Relaxed structures from a DFT study of these cases:
- the reaction O-H* + Hf(NMe2)4 → O-Hf(NMe2)3* + HNMe2 (Hf(NMe2)4 = tetrakis(dimethylamido)hafnium) at a full inhibitor layer of acetylacetone (enol) (bound by Hacac + OH* → C5H7O2* + H2O; 3.1 per nm²), less one molecule per cell, on amorphous Ta2O5 with 4.7 OH per nm²
- the reaction [C5H7O2]* + Hf(NMe2)4 → NMe2* + [C5H7O2]Hf(NMe2)3* (Hf(NMe2)4 = tetrakis(dimethylamido)hafnium) at a full inhibitor layer of acetylacetone (enol) (bound by Hacac + OH* → C5H7O2* + H2O; 3.1 per nm²), less one molecule per cell, on amorphous Ta2O5 with 4.7 OH per nm²
- tetrakis(dimethylamido)hafnium adsorbed on a full inhibitor layer of acetylacetone (enol) (bound by Hacac + OH* → C5H7O2* + H2O; 3.1 per nm²), less one molecule per cell, on amorphous Ta2O5 with 4.7 OH per nm²
- the reaction [C5H7O2]* + Hf(NMe2)4 → NMe2* + [C5H7O2]Hf(NMe2)3* (Hf(NMe2)4 = tetrakis(dimethylamido)hafnium) at a full inhibitor layer of acetylacetone (enol) (bound by Hacac + OH* → C5H7O2* + H2O; 3.1 per nm²) on amorphous Ta2O5 with 4.7 OH per nm²
- the reaction O-H* + Hf(NMe2)4 → O-Hf(NMe2)3* + HNMe2 (Hf(NMe2)4 = tetrakis(dimethylamido)hafnium) at a full inhibitor layer of acetylacetone (enol) (bound by Hacac + OH* → C5H7O2* + H2O; 3.1 per nm²) on amorphous Ta2O5 with 4.7 OH per nm²
- tetrakis(dimethylamido)hafnium adsorbed on a full inhibitor layer of acetylacetone (enol) (bound by Hacac + OH* → C5H7O2* + H2O; 3.1 per nm²) on amorphous Ta2O5 with 4.7 OH per nm²

They can include metastable forms and reference structures, such as a clean host or a free molecule. Learned potentials proposed many of the starting structures, and made any amorphous part.

A slab (C15H30O69Ta24), relaxed in r2SCAN+rVV10 with the first 49 atoms held:
138
Lattice="11.1278 0 0 -0.443 11.4116 0 0 0 30" pbc="T T F"
H 3.724 9.519 6
H 2.882 7.387 6.176
O 2.842 9.295 6.318
O 2.924 6.495 6.567
H 0.595 9.244 6.573
H 1.854 0.684 7.546
O 0.745 9.534 7.479
H 6.773 5.905 7.679
O 9.882 7.999 7.74
O 7.698 6.181 7.752
O 4.599 10.291 7.785
O 2.536 0.328 8.125
O 4.84 5.154 8.054
Ta 2.679 9.712 8.248
Ta 3.183 6.081 8.387
O 7.596 0.341 8.471
O 9.711 10.951 8.577
H 5.228 4.593 8.747
O 1.61 5.16 8.701
O 10.525 2.332 8.774
O 10.202 5.142 8.752
Ta 9.133 6.652 8.841
O 3.209 7.957 8.753
Ta 5.841 0.005 9.033
O 1.934 2.64 8.963
Ta 10.502 9.309 9.037
O 4.866 1.625 9.154
Ta 9.224 1.087 9.33
Ta 0.371 3.85 9.551
O 7.918 2.576 9.663
O 1.227 9.525 9.707
Ta 3.028 1.444 9.814
O 8.508 8.423 9.819
O 3.427 10.754 9.916
O -0.254 7.551 10.129
O 3.652 5.793 10.381
O 8.093 5.995 10.474
O 5.946 4.169 10.618
O 5.814 10.594 10.649
Ta 7.89 4.029 10.814
O 9.86 3.814 10.904
O 9.649 0.663 11.041
O 5.704 8.032 10.97
O 10.435 9.963 11.014
O 1.763 1.004 11.234
O 3.557 2.826 11.165
O 1.224 3.877 11.188
Ta 7.494 7.897 11.373
O 2.809 8.551 11.393
Ta 4.343 4.616 11.55
Ta 0.812 8.447 11.563
Ta 4.319 9.615 11.638
Ta 0.233 0.01 12.214
O -0.066 2.025 12.521
O 1.363 6.777 12.547
O 7.755 9.382 12.498
O 7.983 3.509 12.564
Ta 1.962 2.685 12.694
O 1.002 9.983 12.698
O 3.724 11.094 12.677
O 10.33 8.055 12.807
O 5.378 5.545 12.874
Ta 10.021 3.566 12.975
O 2.946 4.573 12.971
O 9.95 5.423 12.979
O 7.731 6.829 13.028
O 4.817 8.86 13.373
O 3.617 2.239 13.596
O 1.602 0.869 13.682
O 9.754 11.088 13.712
O 0.76 3.913 13.776
Ta 1.76 5.76 14.041
Ta 9.688 6.942 14.132
Ta 8.279 10.103 14.199
Ta 3.405 0.462 14.325
Ta 6.536 5.891 14.322
O 6.801 11.255 14.29
O 9.306 3.126 14.685
O 2.994 7.005 14.741
O 0.172 6.459 15.019
O 8.747 8.438 15.013
O 2.964 9.99 14.969
O 6.398 4.151 15.091
Ta 4.134 8.525 15.1
O 8.359 5.686 15.216
O 5.635 7.069 15.364
O 5 0.772 15.467
O 2.417 4.349 15.667
O 2.483 1.248 16.012
Ta 8.06 3.746 15.968
Ta 6.67 0.295 16.123
O 5.551 9.643 16.117
O 8.157 10.725 16.206
O 7.488 2.009 16.398
C 3.005 4.198 16.776
H 0.944 7.826 16.942
H 1.129 9.559 16.855
H 8.421 10.133 16.915
H 4.524 5.648 17.025
H 5.532 9.304 17.038
C 2.921 1.658 17.144
O 3.508 8.368 17.054
O 9.672 4.095 17.172
H 2.906 6.261 17.251
H 0.728 5.531 17.438
C 3.178 2.98 17.479
C 3.546 5.412 17.456
C 1.22 8.703 17.534
O 7.165 4.638 17.648
H 3.331 11.223 17.728
O 6.481 0.039 17.996
C 2.647 8.614 17.969
C 9.943 4.984 18.062
C 3.151 0.591 18.167
H 2.19 0.134 18.417
C 0.26 5.163 18.354
H 0.535 8.826 18.372
H 3.606 3.105 18.465
H 3.667 5.276 18.529
C 7.601 5.448 18.534
H 5.881 10.644 18.522
H 0.719 4.195 18.565
C 8.961 5.716 18.716
H 5.978 6.78 18.781
O 5.365 9.055 18.94
H 3.625 0.959 19.074
H 0.444 5.861 19.168
C 3.028 8.803 19.289
C 6.572 6.096 19.393
H 9.257 6.429 19.471
C 4.37 9.001 19.705
H 5.896 5.331 19.78
H 2.246 8.915 20.027
H 7.015 6.66 20.21
C 4.627 9.197 21.18
H 5.245 10.085 21.324
H 5.205 8.345 21.548
H 3.715 9.282 21.767

A slab (C15H30O69Ta24), relaxed in r2SCAN+rVV10 with the first 49 atoms held:
138
Lattice="11.1278 0 0 -0.443 11.4116 0 0 0 30" pbc="T T F"
H 3.724 9.519 6
H 2.882 7.387 6.176
O 2.842 9.295 6.318
O 2.924 6.495 6.567
H 0.595 9.244 6.573
H 1.854 0.684 7.546
O 0.745 9.534 7.479
H 6.773 5.905 7.679
O 9.882 7.999 7.74
O 7.698 6.181 7.752
O 4.599 10.291 7.785
O 2.536 0.328 8.125
O 4.84 5.154 8.054
Ta 2.679 9.712 8.248
Ta 3.183 6.081 8.387
O 7.596 0.341 8.471
O 9.711 10.951 8.577
H 5.228 4.593 8.747
O 1.61 5.16 8.701
O 10.525 2.332 8.774
O 10.202 5.142 8.752
Ta 9.133 6.652 8.841
O 3.209 7.957 8.753
Ta 5.841 0.005 9.033
O 1.934 2.64 8.963
Ta 10.502 9.309 9.037
O 4.866 1.625 9.154
Ta 9.224 1.087 9.33
Ta 0.371 3.85 9.551
O 7.918 2.576 9.663
O 1.227 9.525 9.707
Ta 3.028 1.444 9.814
O 8.508 8.423 9.819
O 3.427 10.754 9.916
O -0.254 7.551 10.129
O 3.652 5.793 10.381
O 8.093 5.995 10.474
O 5.946 4.169 10.618
O 5.814 10.594 10.649
Ta 7.89 4.029 10.814
O 9.86 3.814 10.904
O 9.649 0.663 11.041
O 5.704 8.032 10.97
O 10.435 9.963 11.014
O 1.763 1.004 11.234
O 3.557 2.826 11.165
O 1.224 3.877 11.188
Ta 7.494 7.897 11.373
O 2.809 8.551 11.393
Ta 4.344 4.615 11.55
Ta 0.813 8.447 11.561
Ta 4.316 9.622 11.635
Ta 0.23 0.01 12.214
O -0.067 2.026 12.517
O 1.362 6.77 12.541
O 7.754 9.381 12.501
O 7.983 3.514 12.566
Ta 1.959 2.683 12.692
O 1 9.982 12.699
O 3.716 11.096 12.675
O 10.332 8.054 12.806
O 5.384 5.531 12.882
Ta 10.023 3.566 12.974
O 2.947 4.572 12.973
O 9.956 5.422 12.98
O 7.734 6.827 13.03
O 4.831 8.873 13.367
O 3.611 2.24 13.604
O 1.597 0.869 13.677
O 9.748 11.089 13.711
O 0.764 3.909 13.78
Ta 1.764 5.762 14.036
Ta 9.692 6.943 14.133
Ta 8.275 10.105 14.202
Ta 3.396 0.462 14.328
Ta 6.542 5.888 14.325
O 6.794 11.256 14.296
O 9.304 3.115 14.681
O 3.005 7.011 14.712
O 0.178 6.46 15.017
O 8.752 8.44 15.012
O 2.962 9.987 14.966
O 6.407 4.156 15.121
Ta 4.141 8.532 15.087
O 8.371 5.682 15.219
O 5.646 7.082 15.35
O 4.992 0.777 15.469
O 2.428 4.362 15.694
O 2.455 1.21 16.012
Ta 8.077 3.743 15.974
Ta 6.661 0.298 16.127
O 5.538 9.648 16.124
O 8.148 10.724 16.21
O 7.487 2.01 16.406
C 3.093 4.158 16.748
H 3.669 6.21 16.846
H 0.955 7.713 16.918
H 1.087 9.453 16.888
H 8.417 10.136 16.92
O 3.498 8.326 17.032
H 5.514 9.303 17.044
C 2.9 1.62 17.145
O 9.73 4.07 17.147
C 3.81 5.298 17.4
C 3.211 2.932 17.457
H 4.876 5.064 17.453
H 0.831 5.461 17.454
C 1.207 8.577 17.537
O 7.237 4.634 17.682
H 3.294 11.186 17.754
O 6.467 0.041 18
C 2.639 8.52 17.958
C 10.028 4.924 18.059
C 3.098 0.552 18.175
H 2.13 0.092 18.392
H 3.695 3.049 18.42
C 0.349 5.064 18.352
H 3.456 5.435 18.426
H 0.525 8.654 18.382
H 0.789 4.079 18.522
H 5.874 10.641 18.52
C 7.701 5.429 18.571
C 9.067 5.659 18.744
H 6.158 6.848 18.84
O 5.355 9.033 18.902
H 3.542 0.921 19.097
H 0.544 5.723 19.196
C 3.031 8.705 19.277
C 6.695 6.104 19.437
H 9.386 6.349 19.512
C 4.37 8.948 19.677
H 5.962 5.375 19.784
H 2.256 8.781 20.028
H 7.158 6.61 20.282
C 4.639 9.156 21.148
H 5.23 10.064 21.28
H 5.249 8.324 21.511
H 3.732 9.215 21.747

A slab (C23H54HfN4O69Ta24), relaxed in r2SCAN+rVV10 with the first 49 atoms held:
175
Lattice="11.1278 0 0 -0.443 11.4116 0 0 0 32.5" pbc="T T F"
H 3.724 9.519 6
H 2.882 7.387 6.176
O 2.842 9.295 6.318
O 2.924 6.495 6.567
H 0.595 9.244 6.573
H 1.854 0.684 7.546
O 0.745 9.534 7.479
H 6.773 5.905 7.679
O 9.882 7.999 7.74
O 7.698 6.181 7.752
O 4.599 10.291 7.785
O 2.536 0.328 8.125
O 4.84 5.154 8.054
Ta 2.679 9.712 8.248
Ta 3.183 6.081 8.387
O 7.596 0.341 8.471
O 9.711 10.951 8.577
H 5.228 4.593 8.747
O 1.61 5.16 8.701
O 10.525 2.332 8.774
O 10.202 5.142 8.752
Ta 9.133 6.652 8.841
O 3.209 7.957 8.753
Ta 5.841 0.005 9.033
O 1.934 2.64 8.963
Ta 10.502 9.309 9.037
O 4.866 1.625 9.154
Ta 9.224 1.087 9.33
Ta 0.371 3.85 9.551
O 7.918 2.576 9.663
O 1.227 9.525 9.707
Ta 3.028 1.444 9.814
O 8.508 8.423 9.819
O 3.427 10.754 9.916
O -0.254 7.551 10.129
O 3.652 5.793 10.381
O 8.093 5.995 10.474
O 5.946 4.169 10.618
O 5.814 10.594 10.649
Ta 7.89 4.029 10.814
O 9.86 3.814 10.904
O 9.649 0.663 11.041
O 5.704 8.032 10.97
O 10.435 9.963 11.014
O 1.763 1.004 11.234
O 3.557 2.826 11.165
O 1.224 3.877 11.188
Ta 7.494 7.897 11.373
O 2.809 8.551 11.393
Ta 4.338 4.612 11.548
Ta 0.815 8.452 11.559
Ta 4.321 9.608 11.626
Ta 0.23 0.011 12.218
O -0.064 2.029 12.52
O 7.74 9.369 12.507
O 7.984 3.512 12.57
O 1.391 6.779 12.562
Ta 1.96 2.678 12.698
O 1.006 9.982 12.696
O 3.727 11.068 12.697
O 10.348 8.042 12.786
O 5.376 5.53 12.876
Ta 10.019 3.568 12.976
O 2.952 4.567 12.988
O 9.953 5.417 12.973
O 7.736 6.81 13.023
O 4.801 8.817 13.348
O 3.615 2.222 13.613
O 1.6 0.868 13.675
O 9.759 11.087 13.713
O 0.765 3.91 13.782
Ta 1.749 5.756 14.049
Ta 9.679 6.958 14.114
Ta 8.252 10.154 14.208
O 6.836 11.373 14.213
Ta 3.41 0.448 14.336
Ta 6.532 5.88 14.316
O 9.325 3.139 14.704
O 2.96 7 14.826
O 0.161 6.454 15.007
O 8.736 8.436 14.962
O 2.945 9.949 15.001
O 6.398 4.167 15.143
Ta 4.132 8.515 15.071
O 8.361 5.686 15.23
O 5.621 7.047 15.349
O 4.971 0.733 15.494
O 2.401 4.309 15.72
O 5.642 9.63 15.916
O 2.435 1.174 16.016
Ta 8.086 3.776 15.974
Ta 6.698 0.306 16.103
O 8.109 10.685 16.186
O 7.492 2.029 16.348
C 3.032 4.11 16.79
H 1.351 7.406 16.834
H 5.839 9.229 16.774
H 3.584 6.163 16.904
H 7.891 7.496 16.878
H 1.274 9.142 16.894
H 8.136 10.029 16.979
C 2.79 1.576 17.177
O 9.693 4.106 17.206
O 3.817 8.398 17.174
H 4.847 5.029 17.388
C 3.774 5.242 17.431
H 9.899 8.488 17.412
C 3.088 2.885 17.52
C 1.474 8.257 17.508
O 7.16 4.393 17.779
H 6.446 7.754 17.872
C 7.535 7.763 17.874
H 3.296 11.245 17.932
O 6.15 11.351 17.94
H 0.657 5.429 17.99
C 2.867 8.331 18.021
C 2.91 0.494 18.213
H 10.223 1.114 18.228
H 1.558 11.299 18.198
H 8.54 1.639 18.334
H 0.754 8.196 18.317
N 8.079 9.045 18.304
C 9.92 4.545 18.39
C 9.527 8.917 18.352
H 3.496 3.001 18.518
H 3.502 5.345 18.485
H 10.001 9.888 18.496
H 0.762 3.798 18.61
H 7.871 6.979 18.559
C 0.226 4.745 18.726
C 9.404 1.353 18.929
C 7.557 4.724 18.947
H 3.06 0.888 19.219
H 9.852 8.248 19.168
H 6.364 1.995 19.307
C 8.903 4.816 19.301
C 3.098 8.276 19.4
H 9.726 2.226 19.515
O 5.349 8.956 19.456
H 5.062 0.152 19.632
Hf 7.043 10.385 19.578
H 0.367 5.139 19.731
H 6.121 6.089 19.669
N 9.098 0.243 19.808
H 5.643 4.408 19.817
C 6.485 5.088 19.923
H 2.251 8.033 20.028
C 4.336 8.465 20.034
H -0.407 11.346 20.119
C 5.995 1.796 20.313
H 9.162 5.145 20.297
N 5.654 0.372 20.432
H 5.113 2.421 20.503
C 10.227 0.038 20.692
H 7.763 7.7 20.724
H 6.849 5.099 20.95
H 6.771 2.053 21.039
H 9.655 10.55 21.292
H 10.374 0.896 21.369
H 4.848 7.022 21.502
C 4.471 8.049 21.477
N 7.419 9.615 21.506
H 4.017 10.529 21.623
C 4.884 0.118 21.654
C 7.828 8.243 21.672
H 4.066 0.841 21.763
H 3.513 8.061 21.998
H 8.872 8.164 22.026
H 5.206 8.677 21.978
H 7.211 7.694 22.409
H 5.533 0.194 22.527
H 7.341 11.399 22.598
C 7.504 10.328 22.752
H 8.494 10.222 23.229
H 6.767 9.975 23.499

A slab (C21H47HfN3O69Ta24), relaxed in r2SCAN+rVV10 with the first 49 atoms held:
165
Lattice="11.1278 0 0 -0.443 11.4116 0 0 0 32.5" pbc="T T F"
H 3.724 9.519 6
H 2.882 7.387 6.176
O 2.842 9.295 6.318
O 2.924 6.495 6.567
H 0.595 9.244 6.573
H 1.854 0.684 7.546
O 0.745 9.534 7.479
H 6.773 5.905 7.679
O 9.882 7.999 7.74
O 7.698 6.181 7.752
O 4.599 10.291 7.785
O 2.536 0.328 8.125
O 4.84 5.154 8.054
Ta 2.679 9.712 8.248
Ta 3.183 6.081 8.387
O 7.596 0.341 8.471
O 9.711 10.951 8.577
H 5.228 4.593 8.747
O 1.61 5.16 8.701
O 10.525 2.332 8.774
O 10.202 5.142 8.752
Ta 9.133 6.652 8.841
O 3.209 7.957 8.753
Ta 5.841 0.005 9.033
O 1.934 2.64 8.963
Ta 10.502 9.309 9.037
O 4.866 1.625 9.154
Ta 9.224 1.087 9.33
Ta 0.371 3.85 9.551
O 7.918 2.576 9.663
O 1.227 9.525 9.707
Ta 3.028 1.444 9.814
O 8.508 8.423 9.819
O 3.427 10.754 9.916
O -0.254 7.551 10.129
O 3.652 5.793 10.381
O 8.093 5.995 10.474
O 5.946 4.169 10.618
O 5.814 10.594 10.649
Ta 7.89 4.029 10.814
O 9.86 3.814 10.904
O 9.649 0.663 11.041
O 5.704 8.032 10.97
O 10.435 9.963 11.014
O 1.763 1.004 11.234
O 3.557 2.826 11.165
O 1.224 3.877 11.188
Ta 7.494 7.897 11.373
O 2.809 8.551 11.393
Ta 4.34 4.615 11.55
Ta 0.817 8.454 11.56
Ta 4.322 9.601 11.642
Ta 0.224 0.015 12.21
O -0.069 2.034 12.51
O 7.78 9.375 12.48
O 7.986 3.501 12.568
O 1.388 6.789 12.562
Ta 1.955 2.687 12.691
O 1.006 9.988 12.696
O 3.709 11.067 12.696
O 10.344 8.056 12.799
O 9.932 5.431 12.943
O 5.361 5.551 12.883
Ta 10.024 3.575 12.974
O 2.951 4.57 12.986
O 7.716 6.822 13.028
O 4.774 8.819 13.382
O 3.607 2.224 13.604
O 1.58 0.876 13.677
O 9.754 11.094 13.703
O 0.763 3.923 13.769
Ta 1.762 5.767 14.054
Ta 9.675 6.945 14.101
Ta 8.27 10.119 14.2
O 6.762 11.219 14.197
Ta 3.375 0.449 14.32
Ta 6.506 5.911 14.332
O 9.359 3.176 14.709
O 2.969 7.022 14.816
O 0.15 6.435 14.985
O 8.716 8.423 14.968
O 2.956 9.977 15.027
Ta 4.134 8.534 15.131
O 6.359 4.202 15.152
O 8.338 5.683 15.219
O 5.618 7.07 15.404
O 4.954 0.748 15.468
O 2.373 4.378 15.72
Ta 8.061 3.776 15.948
Ta 6.661 0.297 16.049
O 2.431 1.232 16
O 5.635 9.6 16.034
O 7.504 1.991 16.14
O 8.15 10.781 16.149
H 1.054 8.863 16.502
H 6.08 9.085 16.745
C 2.985 4.175 16.804
H 1.284 7.173 16.839
H 3.572 6.229 16.931
H 8.538 10.585 17.042
C 2.829 1.627 17.152
O 9.634 4.154 17.212
H 8.28 7.102 17.192
O 3.597 8.437 17.214
C 1.242 8.153 17.316
C 3.084 2.944 17.505
C 3.671 5.314 17.493
H 4.731 5.069 17.593
H 9.073 8.607 17.643
H 10.5 0.876 17.815
O 7.101 4.049 17.793
H 3.378 11.283 17.802
O 6.579 0.109 17.93
C 2.555 8.481 17.945
H 6.269 6.47 18.041
C 8.441 7.804 18.017
H 0.416 8.182 18.024
H 8.839 1.431 18.079
C 3.039 0.546 18.162
H 1.678 11.371 18.243
H 0.44 5.481 18.336
C 9.661 0.878 18.531
H 3.52 3.054 18.492
H 0.744 3.769 18.533
C 9.824 4.307 18.472
H 3.273 5.456 18.503
N 7.168 8.309 18.518
H 8.996 7.263 18.804
C 0.101 4.589 18.87
C 6.351 7.161 18.888
H -0.374 10.146 18.943
N 8.789 10.946 18.881
C 7.474 4.009 19.015
H 3.32 0.924 19.144
H 5.343 7.46 19.17
C 2.572 8.854 19.298
Hf 6.834 10.215 19.27
H 10 1.431 19.422
C 8.799 4.188 19.407
O 4.792 9.611 19.515
C 9.868 10.274 19.585
H 6.805 6.602 19.724
H 6.028 2.725 19.828
H 5.557 4.42 19.837
H 1.618 8.827 19.809
H 0.207 4.733 19.943
H 9.565 9.283 19.933
C 6.394 3.741 20.009
C 3.628 9.458 19.99
H 9.039 4.233 20.459
H 10.191 10.85 20.467
H 6.743 3.824 21.036
H 8.43 0.961 21.16
N 7.014 10.522 21.309
C 3.369 9.982 21.377
H 2.319 10.224 21.534
H 3.997 10.855 21.559
H 6.145 8.68 21.819
C 8.098 0.248 21.921
H 3.656 9.221 22.108
C 6.625 9.542 22.294
H 8.54 11.371 22.514
H 7.421 0.784 22.608
H 7.493 9.164 22.859
H 5.917 9.947 23.036

A slab (C23H54HfN4O69Ta24), relaxed in r2SCAN+rVV10 with the first 49 atoms held:
175
Lattice="11.1278 0 0 -0.443 11.4116 0 0 0 32.5" pbc="T T F"
H 3.724 9.519 6
H 2.882 7.387 6.176
O 2.842 9.295 6.318
O 2.924 6.495 6.567
H 0.595 9.244 6.573
H 1.854 0.684 7.546
O 0.745 9.534 7.479
H 6.773 5.905 7.679
O 9.882 7.999 7.74
O 7.698 6.181 7.752
O 4.599 10.291 7.785
O 2.536 0.328 8.125
O 4.84 5.154 8.054
Ta 2.679 9.712 8.248
Ta 3.183 6.081 8.387
O 7.596 0.341 8.471
O 9.711 10.951 8.577
H 5.228 4.593 8.747
O 1.61 5.16 8.701
O 10.525 2.332 8.774
O 10.202 5.142 8.752
Ta 9.133 6.652 8.841
O 3.209 7.957 8.753
Ta 5.841 0.005 9.033
O 1.934 2.64 8.963
Ta 10.502 9.309 9.037
O 4.866 1.625 9.154
Ta 9.224 1.087 9.33
Ta 0.371 3.85 9.551
O 7.918 2.576 9.663
O 1.227 9.525 9.707
Ta 3.028 1.444 9.814
O 8.508 8.423 9.819
O 3.427 10.754 9.916
O -0.254 7.551 10.129
O 3.652 5.793 10.381
O 8.093 5.995 10.474
O 5.946 4.169 10.618
O 5.814 10.594 10.649
Ta 7.89 4.029 10.814
O 9.86 3.814 10.904
O 9.649 0.663 11.041
O 5.704 8.032 10.97
O 10.435 9.963 11.014
O 1.763 1.004 11.234
O 3.557 2.826 11.165
O 1.224 3.877 11.188
Ta 7.494 7.897 11.373
O 2.809 8.551 11.393
Ta 4.342 4.61 11.55
Ta 0.815 8.443 11.551
Ta 4.331 9.591 11.625
Ta 0.249 0.002 12.208
O -0.06 2.018 12.537
O 1.372 6.778 12.529
O 7.706 9.361 12.534
O 7.969 3.491 12.56
Ta 1.958 2.697 12.697
O 1.01 9.977 12.697
O 3.75 11.1 12.671
O 10.32 8.028 12.75
O 5.376 5.492 12.906
Ta 9.986 3.536 12.984
O 2.926 4.582 12.959
O 9.947 5.38 12.978
O 7.717 6.784 13.017
O 4.78 8.826 13.343
O 3.641 2.264 13.581
O 1.637 0.874 13.687
O 9.819 11.062 13.744
O 0.752 3.901 13.799
Ta 1.743 5.767 14.031
O 7.347 0.135 14.114
Ta 9.652 6.948 14.086
Ta 8.289 10.177 14.227
Ta 3.46 0.486 14.284
Ta 6.535 5.841 14.354
O 9.234 3.039 14.682
O 2.952 7.042 14.769
O 8.739 8.433 14.947
O 0.156 6.468 14.968
O 3.012 10.019 14.996
Ta 4.127 8.52 15.093
O 6.429 4.145 15.186
O 8.378 5.679 15.205
O 5.075 0.781 15.422
O 5.639 7.081 15.361
O 2.463 4.41 15.64
Ta 6.81 0.335 15.941
O 5.675 9.715 15.885
O 2.567 1.335 15.995
Ta 8.165 3.771 16.066
O 8.044 10.663 16.103
H 6.333 9.155 16.317
H 0.447 3.57 16.351
H 1.17 7.937 16.52
H 10.45 2.269 16.681
H 1.25 9.665 16.731
O 7.62 1.948 16.762
C 2.822 4.292 16.848
C 2.954 1.747 17.138
C 10.818 3.223 17.058
H 10.679 6.061 17.128
O 3.677 8.462 17.105
N 9.734 4.188 17.199
H 3.765 6.137 17.307
H 7.6 7.178 17.29
C 1.314 8.715 17.272
H 10.369 10.73 17.347
C 3.092 3.08 17.521
H 2.025 6.139 17.493
O 7.193 4.728 17.627
C 2.921 5.542 17.661
C 10.16 5.408 17.84
H 8.334 10.771 17.804
H 3.466 11.366 17.76
H 5.969 7.541 17.939
C 2.668 8.622 17.897
H 0.158 3.051 18.034
H 0.519 8.666 18.014
O 6.065 11.399 18.014
H 10.855 0.9 18.142
C 6.919 7.036 18.128
C 3.199 0.68 18.161
H 9.309 5.953 18.245
H 2.266 0.139 18.341
C 10.185 11.26 18.283
C 6.668 5.589 18.379
H 5.684 10.566 18.361
H 3.391 3.214 18.551
H 10.854 5.192 18.66
H 3.043 5.353 18.725
N 8.77 11.071 18.689
H 7.314 7.497 19.034
H -0.275 10.861 19.047
H 3.57 1.077 19.103
Hf 7.656 1.418 19.162
O 6.22 2.888 19.248
H 9.147 9.042 19.194
C 2.823 8.667 19.267
O 5.155 9.079 19.45
C 5.863 5.199 19.473
C 8.642 9.923 19.607
H 7.588 9.695 19.77
C 5.669 3.883 19.85
H 8.234 4.164 19.941
H 1.927 8.596 19.873
C 4.078 8.709 19.948
N 9.285 2.321 20.036
H 5.397 5.983 20.055
H 5.076 0.242 20.247
H 0.276 2.337 20.162
H 9.931 4.307 20.36
H 10.638 0.788 20.55
C 9.039 3.683 20.494
C 10.522 1.866 20.627
H 9.096 10.168 20.569
H 4.079 2.808 20.782
N 7.025 0.643 20.94
C 4.826 3.56 21.045
C 5.664 0.204 21.163
C 4.053 8.272 21.403
H 4.334 4.442 21.451
H 3.577 7.293 21.502
H 5.2 10.584 21.527
H 8.786 3.706 21.567
H 10.56 2.123 21.697
H 5.465 3.112 21.81
H 5.064 8.237 21.804
H 5.163 0.827 21.922
H 3.459 8.972 21.997
H 8.795 0.846 22.058
C 7.769 0.505 22.172
H 7.347 10.867 22.509
H 7.305 1.084 22.987
